Relaxed point defects in AsLiBeB5 (P21/c)

Each is one defect in a periodic cell, named by the atoms that it adds and removes. Nearby atoms may have rearranged, and its site needn't be the most stable one. Unless it was free, the lattice is the bulk crystal's, which may come from another functional.

Ge in place of one As atom (As31B160Be32GeLi32, charge -1), relaxed in r2SCAN+rVV10:
256
Lattice="9.4612 -8.8131 5.3994 9.4612 8.8131 5.3994 -6.2001 -8.8131 10.859" pbc="T T T"
B 1.455 0.371 0.859
B 5.626 -3.082 3.243
B 3.777 -3.043 3.241
B 6.185 -4.771 3.558
As 6.249 -1.05 3.576
As -0.019 -1.045 3.59
Li 6.353 1.418 3.626
B 6.183 4.042 3.558
B 3.186 0.326 3.747
Be 4.666 2.9 3.865
Be 3.239 -1.506 4.248
B 4.724 -4.071 4.364
Li 1.535 -2.974 4.469
Li 7.806 -2.985 4.454
Li 7.805 5.827 4.455
B 1.737 -0.372 4.569
B 4.635 -0.308 4.63
B 2.296 1.31 4.875
B 4.134 1.356 4.879
B 8.51 -1.356 5.941
B 10.36 -1.321 5.945
B 8.498 7.457 5.936
B 10.349 7.508 5.938
B 2.229 -1.358 5.97
B 4.079 -1.319 5.971
B 7.995 -8.501 6.186
B 1.726 0.31 6.22
B 8.004 0.31 6.193
As -1.571 -3.351 6.31
As 4.71 -3.353 6.296
As 10.989 -3.361 6.277
B 4.637 0.37 6.284
B 10.915 0.372 6.257
Li 4.834 2.987 6.335
Li 11.106 3.005 6.339
As 10.989 5.473 6.278
Li -1.452 -5.824 6.382
Li 4.832 -5.819 6.357
B 7.919 -4.736 6.448
B 1.639 -4.734 6.467
B 7.919 4.077 6.45
Be 3.126 -7.3 6.591
Be 9.406 -7.302 6.559
Be 3.13 1.508 6.597
Be 9.407 1.511 6.575
Be 7.967 -2.897 6.937
Be 7.964 5.917 6.935
B 9.445 -9.138 7.05
Be 1.686 -2.896 6.957
B 3.176 -0.329 7.091
B 9.455 -0.329 7.064
As 6.385 -7.758 7.233
Li 6.259 -1.417 7.174
Li 12.537 -1.423 7.159
As 6.391 1.053 7.24
B 3.091 -4.095 7.336
B 9.372 -4.097 7.316
B 0.178 -4.037 7.273
B 6.459 -4.037 7.257
B 9.372 4.721 7.319
B 6.458 4.775 7.256
B -3.697 -5.764 7.607
B 2.584 -5.76 7.59
B 8.864 -5.763 7.566
B 0.736 -5.725 7.586
B 7.017 -5.725 7.569
B 7.017 3.087 7.571
B 8.866 3.053 7.574
B 15.092 -3.077 8.646
B 13.247 -3.036 8.643
B 0.68 -3.051 8.674
B 2.529 -3.087 8.678
B 6.963 -3.052 8.657
B 8.811 -3.088 8.658
B 8.809 5.732 8.659
B 0.172 -4.717 8.927
B 6.458 -4.719 8.911
B 12.74 -4.7 8.889
B 6.455 4.097 8.91
B 12.734 4.103 8.893
As 3.163 -9.865 9.005
Li 9.628 -7.389 8.997
B 3.087 -4.775 8.99
B 9.372 -4.777 8.97
As 3.155 -1.051 9.017
As 9.439 -1.052 8.994
As 15.713 -1.046 8.976
B 9.367 4.042 8.973
Li -3.013 -7.398 9.146
Li 3.278 -7.396 9.071
B 12.65 0.336 9.148
Li 3.285 1.418 9.062
Li 9.565 1.42 9.051
B 0.101 -8.486 9.174
B 6.374 -8.482 9.163
B 6.373 0.331 9.167
Be 1.578 -5.915 9.31
Be 7.868 -5.921 9.288
Be 7.86 2.899 9.294
Be 14.137 2.903 9.276
Be 12.7 -1.501 9.636
Be 6.422 -10.321 9.652
Be 6.42 -1.509 9.654
B 1.625 -4.076 9.797
B 7.91 -4.079 9.779
B 14.189 -4.07 9.763
B 7.907 4.739 9.78
As 4.839 -5.46 9.95
As 11.124 -5.456 9.933
Li 4.716 -2.989 9.888
Li 11.008 -2.995 9.864
As 11.117 3.36 9.937
B -1.358 -9.191 9.982
B 4.914 -9.183 9.969
B 1.55 -9.122 10.047
B 7.826 -9.122 10.033
As -1.444 -5.46 9.971
B 4.911 -0.371 9.973
B 11.191 -0.367 9.954
B 7.823 -0.308 10.037
B 14.101 -0.302 10.018
B -0.806 -7.508 10.297
B 1.04 -7.457 10.3
B 5.469 -7.494 10.283
B 7.319 -7.456 10.285
B 5.469 1.319 10.287
B 11.746 1.324 10.267
B 7.316 1.358 10.291
B 13.594 1.363 10.271
B -0.855 -10.175 11.377
B 5.413 -10.169 11.371
B 0.99 -10.132 11.386
B 7.262 -10.13 11.374
B 5.413 -1.357 11.373
B 11.692 -1.354 11.355
B 7.261 -1.318 11.377
B 13.542 -1.314 11.358
B -1.388 -8.512 11.631
B 4.907 -8.502 11.624
B 4.905 0.309 11.626
B 11.185 0.313 11.606
As 1.611 -12.167 11.723
B 1.537 -8.439 11.702
B 7.819 -8.44 11.686
As 7.891 -3.354 11.707
As 14.171 -3.351 11.692
As 1.61 -3.349 11.723
B 7.817 0.371 11.692
B 14.095 0.377 11.672
Li 1.71 -5.827 11.798
Li 8.019 -5.825 11.764
B 4.821 -13.55 11.88
B -1.46 -4.723 11.899
B 4.82 -4.736 11.878
B 11.101 -4.735 11.861
Be 0.011 -7.308 12.02
Be 6.31 -7.302 12.004
Be 6.308 1.507 12.015
Be 11.149 -2.896 12.349
Be -1.418 -11.703 12.378
Be 4.868 -11.71 12.366
Be 4.866 -2.897 12.366
B 0.076 -9.147 12.5
B 6.358 -9.141 12.494
B 6.357 -0.332 12.498
B 12.637 -0.326 12.477
Li 3.157 -10.229 12.606
Li 9.449 -10.228 12.588
Li -3.08 -10.127 12.62
Li 3.161 -1.414 12.612
Li 9.441 -1.416 12.6
Li 15.727 -1.414 12.572
As 9.572 1.051 12.649
B 3.359 -12.851 12.683
As 3.289 -7.76 12.663
As 9.57 -7.761 12.652
Ge -2.998 -7.741 12.678
B 6.272 -4.095 12.748
B 12.554 -4.095 12.731
B 3.359 -4.037 12.684
B 9.641 -4.036 12.669
B -0.012 -12.905 12.762
B 6.272 -12.911 12.751
B -0.007 -4.087 12.766
B 3.916 -14.539 12.998
B 5.766 -5.76 13.002
B 12.047 -5.76 12.986
B -2.396 -5.718 12.995
B -0.52 -5.75 13.013
B 3.916 -5.726 12.998
B 10.199 -5.725 12.983
B 3.861 -11.863 14.084
B 5.709 -11.901 14.09
B 3.859 -3.051 14.084
B 5.708 -3.083 14.089
B 10.147 -3.05 14.068
B 11.994 -3.087 14.072
B 16.422 -3.05 14.055
B 3.352 -13.528 14.338
B 3.354 -4.716 14.339
B 9.637 -4.715 14.323
B 6.266 -13.591 14.407
As 6.338 -9.864 14.423
B 6.267 -4.772 14.403
B 12.55 -4.775 14.386
As 6.334 -1.049 14.427
Li 6.464 -7.393 14.48
B 3.268 -8.483 14.593
B 9.548 -8.48 14.578
B 3.257 0.327 14.583
Be 4.751 -14.729 14.723
Be 4.759 -5.914 14.721
Be 11.041 -5.914 14.705
Be 3.317 -10.321 15.081
Be 9.597 -10.32 15.068
Be 3.309 -1.509 15.078
Be 9.611 -1.511 15.064
B 4.804 -12.889 15.209
B 4.806 -4.074 15.21
B 11.09 -4.076 15.193
Li 7.895 -11.811 15.316
Li 7.896 -2.974 15.303
Li 14.179 -2.989 15.284
As 1.734 -14.267 15.378
B 1.807 -9.184 15.398
B 8.088 -9.18 15.385
B 11 -9.119 15.45
As 1.735 -5.457 15.38
As 8.017 -5.453 15.363
As 14.3 -5.46 15.35
B 4.72 -9.121 15.464
B 4.707 -0.306 15.46
B 2.356 -16.307 15.703
B 4.2 -16.273 15.706
B 2.362 -7.494 15.711
B 4.213 -7.455 15.715
B 8.644 -7.489 15.697
B 10.493 -7.452 15.699
B 8.591 -10.163 16.786
B 10.439 -10.127 16.79
B 8.083 -8.499 17.038
B 10.995 -8.436 17.1
Li 4.96 -14.685 17.209
Li 11.192 -5.82 17.186
B 7.997 -4.731 17.293
Be 9.486 -7.298 17.419
Be 8.053 -11.699 17.784
B 9.534 -9.136 17.908
B 6.546 -12.834 18.103
As 6.466 -7.757 18.077
As 12.747 -7.76 18.06
B 6.536 -4.031 18.098
B 8.943 -5.757 18.416
B 7.094 -5.721 18.413
Li 9.645 -7.392 19.895
B 11.259 -9.184 20.791
